Relaxed structures from a DFT study of interstitial H in amorphous In-Ga oxide (In:Ga = 1:5)

They can include metastable forms and reference structures, such as a clean host or a free molecule. Learned potentials proposed many of the starting structures, and made any amorphous part.

A periodic cell (Ga60HIn12O108, charge -1), relaxed in r2SCAN:
181
Lattice="12.9808 0 0 0 12.9808 0 0 0 12.9808" pbc="T T T"
H 11.518 9.077 0.001
Ga 1.058 10.485 0.015
O 12.819 11.886 0.046
O 10.529 8.971 0.147
O 6.362 9.847 0.11
Ga 0.418 7.323 0.558
O 8.383 0.735 0.652
O 4.549 2.094 0.763
O 2.28 7.404 0.792
O 0.26 1.762 0.913
O 2.107 3.615 0.85
O 12.345 4.377 0.855
Ga 5.753 6.194 0.94
O 7.465 3.774 1.017
O 8.929 10.909 1.103
O 4.998 7.873 1.341
Ga 12.616 0.102 1.421
Ga 3.865 3.632 1.53
In 11.11 6.372 1.451
In 10.805 2.827 1.602
Ga 5.062 0.37 1.74
Ga 7.622 2.071 1.657
O 1.499 10.412 1.741
O 10.876 0.656 1.754
O 9.775 4.75 1.776
Ga 9.365 12.578 1.812
Ga 10.024 9.618 1.874
Ga 5.751 9.707 1.862
O 7.301 6.229 1.994
Ga 0.674 3.489 2.227
O 4.67 5.2 2.159
Ga 3.324 8.043 2.204
O 5.885 11.679 2.255
O 3.986 9.796 2.503
O 3.424 12.934 2.595
O 6.336 1.356 2.739
Ga 8.066 4.639 2.752
O 9.862 7.996 2.758
O 11.033 10.823 2.782
Ga 2.818 11.178 2.836
O 8.934 2.579 2.972
O 0.317 12.604 3.019
O 7.058 9.546 3.237
O 3.696 3.077 3.332
O 11.945 3.087 3.316
O 1.35 4.891 3.328
O 11.968 6.171 3.366
In 7.824 7.543 3.543
O 8.615 12.257 3.5
O 1.342 2.189 3.57
In 12.978 10.516 3.559
O 2.483 7.493 3.744
Ga 6.975 11.438 3.697
Ga 2.985 1.34 3.84
O 6.573 3.977 3.877
Ga 5.207 5.242 3.934
Ga 0.736 6.734 3.862
O 12.703 8.477 4.031
O 8.845 5.635 4.165
In 12.634 1.132 4.346
O 1.943 10.537 4.324
O 5.915 6.88 4.384
Ga 6.249 2.255 4.47
Ga 2.498 4.032 4.499
In 11.076 4.709 4.468
Ga 10.976 7.945 4.455
Ga 9.311 1.98 4.699
O 10.628 0.765 4.838
In 10.161 11.606 4.821
O 4.698 1.377 4.938
O 10.003 9.425 5.122
O 2.66 0.019 5.19
O 3.808 5.244 5.165
O 12.192 11.547 5.303
O 6.233 11.991 5.338
O 7.702 1.554 5.437
O 9.695 3.591 5.656
O 1.041 6.229 5.663
O 10.829 6.566 5.702
Ga 4.475 12.594 5.696
O 8.011 7.732 5.79
In 2.957 7.119 5.932
O 2.473 2.903 6.015
Ga 2.215 10.434 6.111
Ga 6.228 7.256 6.166
O 0.293 1.196 6.323
O 12.214 3.985 6.253
In 8.922 5.803 6.318
O 3.987 10.838 6.298
Ga 8.655 9.394 6.427
O 5.947 3.038 6.535
O 8.85 11.328 6.522
Ga 4.155 2.55 6.721
O 4.702 8.069 6.706
O 1.653 8.765 6.665
Ga 1.947 0.463 6.863
Ga 12.966 5.529 6.959
O 6.834 9.735 7.034
O 6.869 5.765 7.107
Ga 12.554 11.589 7.067
Ga 7.069 11.677 7.051
O 4.057 0.685 7.324
Ga 7.531 1.996 7.288
Ga 10.601 3.403 7.348
O 1.399 11.68 7.264
Ga 0.563 2.727 7.37
Ga 4.965 9.774 7.537
O 9.433 1.925 7.674
O 12.081 9.883 7.736
Ga 0.208 8.439 7.797
O 7.049 0.362 8.032
Ga 5.955 4.427 8.026
O 10.053 5.068 8.046
O 1.056 4.397 8.065
O 2.828 6.557 8.111
O 12.302 6.8 8.089
O 4.145 3.832 8.159
O 9.296 9.043 8.166
O 11.404 12.442 8.188
O 1.767 1.575 8.418
O 11.95 2.605 8.425
O 5.597 11.362 8.396
O 7.209 3.213 8.72
Ga 2.694 4.824 8.734
Ga 10.22 0.724 8.822
O 3.59 9.479 8.885
In 10.408 10.664 8.867
Ga 4.62 12.827 8.876
Ga 10.935 6.15 9.381
Ga 2.831 7.869 9.36
O 1.037 8.466 9.485
Ga 8.182 8.488 9.471
O 9.114 12.288 9.453
O 2.98 12.327 9.615
O 5.818 5.291 9.784
O 6.525 7.983 9.903
Ga 7.332 12.978 9.915
Ga 1.783 0.701 10.048
O 8.977 6.81 10.025
Ga 11.91 2.864 10.24
O 5.449 0.533 10.325
Ga 3.063 10.615 10.278
O 10.558 1.658 10.409
Ga 7.166 3.067 10.548
O 11.444 7.668 10.538
O 0.092 0.522 10.62
O 11.53 4.753 10.552
O 2.88 4.869 10.563
O 11.69 10.566 10.583
Ga 7.242 6.161 10.651
Ga 12.81 9.041 10.745
O 7.933 1.458 10.936
Ga 4.628 4.595 11.033
O 9.021 9.258 10.95
O 3.499 7.597 11.067
O 1.532 10.507 11.241
O 7.24 11.625 11.184
O 5.434 2.976 11.253
O 7.992 4.522 11.298
O 0.393 3.171 11.351
O 4.484 10.332 11.374
Ga 12.044 12.232 11.364
O 2.713 1.471 11.533
Ga 9.934 7.737 11.627
In 5.4 8.441 11.702
Ga 4.612 1.409 11.914
Ga 9.471 1.297 11.975
Ga 12.712 4.772 12.045
O 0.866 6.207 12.027
In 8.999 10.976 12.029
O 10.326 12.586 12.051
Ga 2.737 6.279 12.169
Ga 5.756 11.362 12.197
O 6.53 6.764 12.275
Ga 1.472 2.331 12.623
O 0.029 8.953 12.613
O 9.951 2.94 12.699
O 4.278 5.324 12.707
O 9.781 6.268 12.704
Ga 8.919 4.555 12.933
O 4.997 12.821 12.918

A periodic cell (Ga60HIn12O108, charge -1), relaxed in HSE06:
181
Lattice="12.9808 0 0 0 12.9808 0 0 0 12.9808" pbc="T T T"
H 11.539 9.046 0.023
Ga 1.051 10.487 0.009
O 12.811 11.883 0.041
O 6.306 9.833 0.112
O 10.56 8.926 0.179
Ga 0.423 7.318 0.544
O 8.391 0.728 0.657
O 4.545 2.08 0.761
O 2.279 7.419 0.786
O 0.271 1.742 0.912
O 2.11 3.595 0.858
O 12.354 4.358 0.859
Ga 5.748 6.207 0.946
O 7.488 3.759 1.032
O 8.956 10.899 1.079
Ga 12.612 0.095 1.421
O 4.996 7.857 1.415
Ga 3.865 3.609 1.536
In 11.128 6.346 1.457
In 10.803 2.82 1.618
Ga 5.058 0.358 1.738
O 10.872 0.651 1.739
Ga 7.637 2.06 1.668
O 1.474 10.438 1.736
O 9.786 4.74 1.793
Ga 9.369 12.563 1.81
Ga 10.029 9.606 1.875
Ga 5.726 9.692 1.87
O 7.3 6.222 1.994
O 4.689 5.167 2.144
Ga 0.68 3.483 2.237
Ga 3.307 8.047 2.211
O 5.875 11.668 2.257
O 3.954 9.805 2.483
O 3.424 12.934 2.603
O 6.337 1.348 2.728
Ga 8.067 4.637 2.755
O 9.845 8.001 2.779
O 11.023 10.81 2.791
Ga 2.796 11.186 2.828
O 8.942 2.565 2.98
O 0.283 12.603 3.029
O 7.039 9.535 3.235
O 3.689 3.07 3.333
O 11.942 3.085 3.321
O 1.347 4.881 3.344
O 11.975 6.153 3.365
In 7.814 7.534 3.541
O 8.613 12.223 3.488
O 1.336 2.174 3.559
In 12.961 10.518 3.567
O 2.462 7.499 3.745
Ga 6.966 11.422 3.692
Ga 2.982 1.344 3.845
O 6.571 3.961 3.873
Ga 5.215 5.236 3.92
Ga 0.723 6.736 3.872
O 12.678 8.477 4.016
O 8.825 5.634 4.172
In 12.627 1.142 4.339
O 1.922 10.558 4.318
O 5.932 6.861 4.388
Ga 6.264 2.239 4.462
Ga 2.513 4.039 4.498
In 11.089 4.715 4.48
Ga 10.953 7.963 4.46
Ga 9.323 1.983 4.707
O 10.628 0.756 4.822
In 10.149 11.602 4.824
O 4.71 1.383 4.941
O 3.808 5.264 5.14
O 9.991 9.432 5.146
O 2.672 0.031 5.194
O 12.168 11.527 5.309
O 6.227 11.995 5.328
O 7.714 1.561 5.441
O 9.715 3.593 5.65
O 1.04 6.248 5.67
O 10.812 6.571 5.685
Ga 4.478 12.604 5.7
O 8.006 7.735 5.802
In 2.952 7.129 5.924
O 2.501 2.901 5.997
Ga 2.208 10.447 6.1
Ga 6.227 7.245 6.166
O 0.298 1.224 6.305
O 12.211 4.008 6.268
In 8.919 5.814 6.307
O 3.978 10.842 6.28
Ga 8.639 9.4 6.441
O 8.84 11.333 6.519
O 5.966 3.029 6.551
Ga 4.174 2.551 6.712
O 4.7 8.066 6.687
O 1.647 8.779 6.66
Ga 1.942 0.481 6.85
Ga 0.006 5.534 6.971
O 6.818 9.747 7.009
Ga 7.062 11.682 7.038
O 6.876 5.759 7.104
Ga 12.548 11.591 7.061
O 1.389 11.699 7.24
O 4.064 0.695 7.324
Ga 7.533 1.993 7.295
Ga 0.552 2.731 7.382
Ga 10.598 3.424 7.352
Ga 4.955 9.78 7.511
O 9.437 1.942 7.68
O 12.083 9.892 7.744
Ga 0.208 8.448 7.794
O 7.064 0.357 8.038
O 1.081 4.395 8.049
Ga 5.973 4.422 8.03
O 10.05 5.088 8.041
O 4.159 3.853 8.134
O 2.819 6.572 8.103
O 12.305 6.807 8.086
O 9.272 9.089 8.196
O 11.393 12.456 8.168
O 1.757 1.572 8.41
O 11.947 2.634 8.431
O 5.587 11.372 8.365
O 7.212 3.206 8.734
Ga 2.714 4.837 8.719
Ga 10.217 0.736 8.826
O 3.583 9.485 8.869
In 10.414 10.691 8.851
Ga 4.625 12.831 8.871
Ga 2.822 7.882 9.35
Ga 10.94 6.15 9.385
O 1.028 8.477 9.485
Ga 8.213 8.48 9.514
O 9.123 12.295 9.459
O 2.985 12.334 9.605
O 5.835 5.28 9.796
Ga 7.336 0.004 9.923
O 6.548 7.975 9.901
Ga 1.784 0.7 10.041
O 8.985 6.802 10.05
Ga 11.903 2.879 10.245
O 5.452 0.532 10.321
Ga 3.067 10.624 10.266
O 10.564 1.665 10.41
O 2.896 4.885 10.542
O 11.435 7.664 10.543
O 0.098 0.497 10.605
Ga 7.16 3.07 10.559
O 11.545 4.76 10.559
O 11.684 10.566 10.571
Ga 7.245 6.157 10.671
Ga 12.791 9.036 10.739
O 7.939 1.464 10.939
Ga 4.63 4.598 11.035
O 9.004 9.232 11.019
O 3.501 7.614 11.053
O 7.246 11.632 11.195
O 5.425 2.973 11.254
O 7.98 4.519 11.324
O 4.516 10.34 11.316
O 1.555 10.516 11.25
O 0.386 3.16 11.359
Ga 12.046 12.227 11.361
O 2.707 1.468 11.53
Ga 9.945 7.72 11.66
In 5.41 8.451 11.654
Ga 4.606 1.404 11.914
Ga 9.475 1.298 11.98
O 0.884 6.192 12.032
In 9.005 10.989 12.015
O 10.327 12.586 12.033
Ga 12.727 4.763 12.055
Ga 2.749 6.301 12.162
Ga 5.754 11.358 12.196
O 6.51 6.783 12.277
Ga 1.471 2.321 12.628
O 0.038 8.948 12.599
O 9.958 2.931 12.715
O 4.275 5.345 12.694
O 9.791 6.247 12.723
Ga 8.927 4.541 12.948
O 4.996 12.815 12.915

A periodic cell (Ga60In12O108), relaxed in r2SCAN:
180
Lattice="12.9808 0 0 0 12.9808 0 0 0 12.9808" pbc="T T T"
Ga 1.061 10.483 0.022
O 12.848 11.905 0.046
O 6.324 9.837 0.135
Ga 0.588 7.27 0.164
O 12.345 5.905 0.347
O 10.672 8.432 0.49
O 8.421 0.699 0.674
O 4.459 2.088 0.821
O 2.3 7.195 0.784
O 0.134 1.855 0.946
Ga 5.731 6.157 0.934
O 1.987 3.641 0.991
O 7.458 3.691 1.025
O 9.097 10.845 0.95
Ga 12.618 0.114 1.411
O 4.975 7.825 1.351
In 10.651 6.512 1.539
Ga 3.807 3.637 1.584
Ga 7.574 1.986 1.671
In 10.659 2.642 1.719
O 1.503 10.283 1.741
Ga 5.014 0.334 1.774
O 9.777 4.638 1.796
Ga 10.096 9.548 1.817
Ga 9.356 12.471 1.801
O 10.873 0.537 1.851
Ga 5.704 9.668 1.869
O 7.275 6.182 1.992
O 4.63 5.19 2.208
Ga 3.301 7.974 2.191
O 5.847 11.647 2.269
Ga 0.78 3.256 2.484
O 3.952 9.734 2.521
O 3.393 12.883 2.633
O 6.289 1.318 2.766
Ga 8.025 4.585 2.752
Ga 2.789 11.122 2.839
O 9.77 8.034 2.941
O 11.003 10.725 2.871
O 0.368 12.479 2.935
O 8.884 2.491 2.998
O 12.044 6.17 3.107
O 11.98 3.139 3.188
O 7.001 9.516 3.248
O 3.569 3.049 3.38
O 1.276 4.761 3.533
In 0.001 10.437 3.525
O 8.601 12.142 3.481
In 7.745 7.526 3.56
O 1.271 1.932 3.685
O 2.451 7.429 3.725
Ga 6.934 11.39 3.709
Ga 2.988 1.276 3.909
O 6.537 3.944 3.881
Ga 0.707 6.71 3.876
Ga 5.211 5.251 3.966
O 8.783 5.628 4.119
O 12.678 8.442 4.08
O 1.923 10.512 4.342
In 11.246 4.731 4.397
O 5.884 6.895 4.423
In 12.673 0.779 4.474
Ga 6.243 2.228 4.509
Ga 10.939 8.01 4.529
Ga 2.547 4.069 4.645
Ga 9.334 1.962 4.733
O 10.62 0.711 4.828
In 10.144 11.557 4.845
O 4.684 1.345 4.954
O 3.844 5.265 5.244
O 10.057 9.447 5.303
O 12.242 11.632 5.284
O 2.661 12.95 5.268
O 7.717 1.535 5.447
O 6.257 11.995 5.36
O 9.81 3.587 5.553
O 10.866 6.503 5.588
O 1.03 6.266 5.7
Ga 4.49 12.562 5.728
O 8.028 7.712 5.825
In 2.942 7.153 5.968
O 2.467 2.882 6.09
Ga 2.224 10.457 6.126
In 8.918 5.741 6.218
Ga 6.236 7.247 6.213
O 12.287 4.003 6.254
O 4.008 10.805 6.3
O 0.314 1.128 6.425
O 5.95 2.992 6.529
Ga 8.639 9.364 6.517
O 8.893 11.326 6.637
O 1.65 8.789 6.675
Ga 4.166 2.53 6.776
O 4.705 8.046 6.768
Ga 2.004 0.457 6.962
Ga 0.006 5.556 7.022
O 6.826 9.736 7.018
O 6.872 5.713 7.063
Ga 7.075 11.663 7.073
Ga 12.6 11.682 7.073
Ga 7.544 1.966 7.292
Ga 10.647 3.414 7.291
O 1.435 11.673 7.33
O 4.078 0.672 7.359
Ga 0.597 2.74 7.38
O 9.457 1.938 7.617
Ga 4.957 9.76 7.576
O 12.078 9.962 7.675
Ga 0.184 8.502 7.786
O 10.013 5.067 7.926
Ga 5.983 4.414 8.027
O 7.086 0.339 8.062
O 1.067 4.417 8.123
O 12.228 6.875 8.055
O 4.169 3.853 8.153
O 2.767 6.591 8.159
O 11.439 12.521 8.198
O 9.309 9.061 8.257
O 11.965 2.619 8.42
O 5.598 11.357 8.407
O 1.809 1.625 8.47
O 7.202 3.161 8.718
In 10.402 10.753 8.746
Ga 10.236 0.787 8.826
Ga 2.727 4.847 8.753
O 3.55 9.517 8.901
Ga 4.63 12.818 8.919
Ga 10.771 6.223 9.273
Ga 2.764 7.921 9.396
O 0.981 8.586 9.485
O 9.163 12.317 9.532
Ga 8.267 8.477 9.605
O 2.979 12.388 9.661
O 5.871 5.265 9.782
O 8.987 6.755 9.95
O 6.581 7.991 9.916
Ga 7.323 12.964 9.941
Ga 1.794 0.765 10.106
Ga 11.899 2.92 10.237
O 11.469 4.822 10.33
Ga 3.05 10.66 10.305
O 5.453 0.527 10.361
O 10.507 1.768 10.38
Ga 7.175 3 10.537
O 2.981 4.786 10.571
O 11.431 7.608 10.614
O 11.623 10.599 10.583
O 0.082 0.663 10.678
Ga 7.298 6.118 10.67
Ga 12.699 9.038 10.754
O 7.941 1.413 10.985
Ga 4.726 4.543 11.044
O 3.586 7.606 11.034
O 9.037 9.167 11.157
O 7.245 11.575 11.168
O 5.475 2.921 11.302
O 8.003 4.44 11.277
O 1.518 10.675 11.259
Ga 12.118 12.254 11.346
O 4.495 10.357 11.364
O 0.236 3.397 11.484
O 1.1 6.406 11.517
O 2.648 1.584 11.601
Ga 12.694 5.199 11.635
In 5.458 8.462 11.667
Ga 10.021 7.726 11.839
In 9.111 11.072 11.867
Ga 9.514 1.318 11.967
Ga 4.567 1.422 11.973
Ga 2.877 6.223 12.054
O 10.421 12.667 12.056
Ga 5.767 11.363 12.218
O 6.482 6.709 12.25
Ga 1.359 2.468 12.648
O 0.13 8.922 12.574
O 10.042 2.918 12.745
O 4.31 5.22 12.738
O 9.519 6.192 12.696
Ga 8.889 4.451 12.925
O 5.013 12.836 12.94
